Relaxed surfaces of Ag2Ga2SeS3 (C2)

Miller indices refer to the conventional cell with roughly a = 12.2 Å, b = 5.8 Å, c = 5.9 Å, beta = 118.1°. A slab's termination, or an adsorbate's site, needn't be the most stable one. Unless it was free, the lattice is the bulk crystal's, which may come from another functional.

A (001) slab (6 Ag, 6 Ga, 9 S and 3 Se atoms), relaxed in r2SCAN with the first 10 atoms held:
24
Lattice="5.7649 0 0 2.8824 5.9986 0 0 0 29.0427" pbc="T T F"
S 4.226 1.784 11.528
Ag 5.766 3.637 12.357
Se 4.104 5.62 13.031
Ag 2.884 1.605 13.704
S 7.108 3.458 14.534
Ga 2.79 5.176 14.992
S 4.469 1.027 15.609
Ga 5.672 2.876 16.227
S 4.226 4.594 16.685
Ag 2.884 0.449 17.515
Se 3.646 2.947 7.568
Ag 5.603 1.557 8.054
Ag 5.444 4.301 8.888
S 1.462 0.555 9.451
Ga 2.879 2.394 9.744
S 7.37 4.195 10.461
Ga 5.663 0.069 11.081
Se 1.207 2.428 18.185
Ag 3.05 4.229 18.938
S 4.344 0.153 19.602
Ga 5.701 1.98 20.192
Ga 5.361 5.742 20.749
S 4.454 3.722 20.967
S 1.408 1.352 21.769

A (101) slab (12 Ag, 12 Ga, 18 S and 6 Se atoms), relaxed in r2SCAN:
48
Lattice="5.7649 0 0 0 15.6797 0 0 0 24.5798" pbc="T T F"
S 1.402 10.257 6.91
S 1.73 6.576 7.134
Se 1.015 14.531 7.059
S 1.375 2.952 7.601
Ag 2.374 12.415 7.711
Ga 2.432 8.621 7.826
Ag 2.568 0.649 7.939
Ga 2.541 4.748 8.118
Ag 0.212 10.896 9.052
Ag 0.207 6.757 9.164
Ga 0.027 14.595 9.164
S 4.413 4.725 9.296
S 4.522 0.875 9.413
Ga 5.723 2.78 9.39
Se 4.206 8.76 9.373
S 4.286 12.811 9.374
S 1.353 14.549 11.089
Ga 2.866 12.836 11.165
S 1.643 10.871 11.251
Ag 2.905 0.86 11.398
Se 1.276 3.019 11.386
Ag 2.925 5.086 11.358
S 1.441 7.172 11.403
Ga 2.888 8.968 11.391
Ga 0.006 7.117 13.188
S 4.323 8.914 13.176
Ag 0.042 11 13.222
Se 4.159 13.067 13.194
Ag 0.023 15.225 13.182
S 4.526 5.215 13.329
Ga 5.748 3.249 13.415
S 4.236 1.537 13.491
S 1.403 3.274 15.206
Se 1.323 7.326 15.207
Ga 2.84 13.306 15.19
S 1.64 15.211 15.167
S 1.531 11.361 15.284
Ga 2.909 1.491 15.416
Ag 3.09 9.328 15.416
Ag 3.094 5.19 15.527
Ga 5.424 11.338 16.462
Ag 5.45 15.436 16.641
Ga 5.314 7.465 16.753
Ag 5.256 3.671 16.869
S 4.257 13.134 16.979
S 4.612 9.51 17.446
Se 3.898 1.555 17.521
S 4.284 5.829 17.67

A (20-1) slab (6 Ag, 6 Ga, 9 S and 3 Se atoms), relaxed in r2SCAN with the first 8 atoms held:
24
Lattice="5.7649 0 0 2.8824 6.0634 0 0 0 28.7145" pbc="T T F"
S 4.226 0.739 12.302
Ga 5.672 5.056 12.698
Se 6.986 3.154 13.351
Ga 5.672 1.252 14.004
S 4.226 5.57 14.4
Ag 2.884 3.625 15.392
S 4.469 1.7 15.902
Ag 5.766 5.839 16.412
S 4.162 3.577 7.308
Se 7.032 5.9 7.986
Ga 3.117 1.923 8.285
Ga 5.674 4.136 8.872
S 1.227 2.264 9.409
Ag 5.553 0.231 10.184
S 4.495 4.606 10.798
Ag 2.877 2.705 11.286
S 7.116 3.905 17.4
Ga 5.686 2.164 17.787
Se 1.201 0.238 18.459
Ga 2.708 4.433 19.198
S 4.14 2.606 19.448
Ag 3.194 0.341 20.138
Ag 5.799 3.619 20.792
S 7.713 4.901 21.253

A (110) slab (6 Ag, 6 Ga, 9 S and 3 Se atoms), relaxed in r2SCAN with the first 10 atoms held:
24
Lattice="5.8733 0 0 -2.8701 6.0045 0 0 0 28.7943" pbc="T T F"
Se 3.003 1.267 11.48
Ag 1.673 5.228 12.257
S -0.152 3.533 12.859
Ag 1.463 1.714 13.62
S 3.07 5.712 14.329
Ga -1.376 3.969 14.747
S 3.288 2.121 15.372
Ga 4.513 0.296 16.022
Se 0.133 4.504 16.537
Ag 1.673 2.461 17.314
S 2.454 0.164 7.609
Ag 4.329 1.52 8.029
Ag 1.294 4.788 8.841
S 0.174 2.533 9.305
Ga 1.582 0.685 9.597
S 3.304 4.885 10.311
Ga -1.353 3.049 10.963
S -0.162 0.771 17.911
Ag -1.293 5.105 18.727
S 3.179 3.016 19.305
Ga 4.521 1.162 19.842
Ga 1.304 3.404 20.439
S 0.385 5.427 20.594
Se 0.19 1.72 21.557

A (11-1) slab (6 Ag, 6 Ga, 9 S and 3 Se atoms), relaxed in r2SCAN with the first 8 atoms held:
24
Lattice="6.6552 0 0 -1.6254 6.5139 0 0 0 24.9487" pbc="T T F"
Se 4.274 5.433 11.314
Ga 4.106 3.04 11.422
Ag 0.127 6.357 11.409
S 1.918 2.378 11.575
S 5.252 2.336 13.282
Ga 0.772 3.041 13.445
S 0.869 5.326 13.635
Ag 3.207 6.341 13.592
Se 1.704 2.176 6.736
S 4.386 5.743 7.468
Ag 3.746 3.292 7.807
Ga 1.35 0.216 7.859
Ag 0.98 2.857 9.172
S 1.105 5.547 9.196
Ga 3.252 6.37 9.332
S 5.108 2.129 9.577
Se 1.799 2.066 15.374
Ga -0.096 6.192 15.535
Ag 4.41 2.737 15.718
S 4.399 5.407 15.682
Ga 4.664 0.069 17.039
Ag 0.302 3.177 17.228
S 1.033 5.607 17.423
S 4.999 1.948 18.054
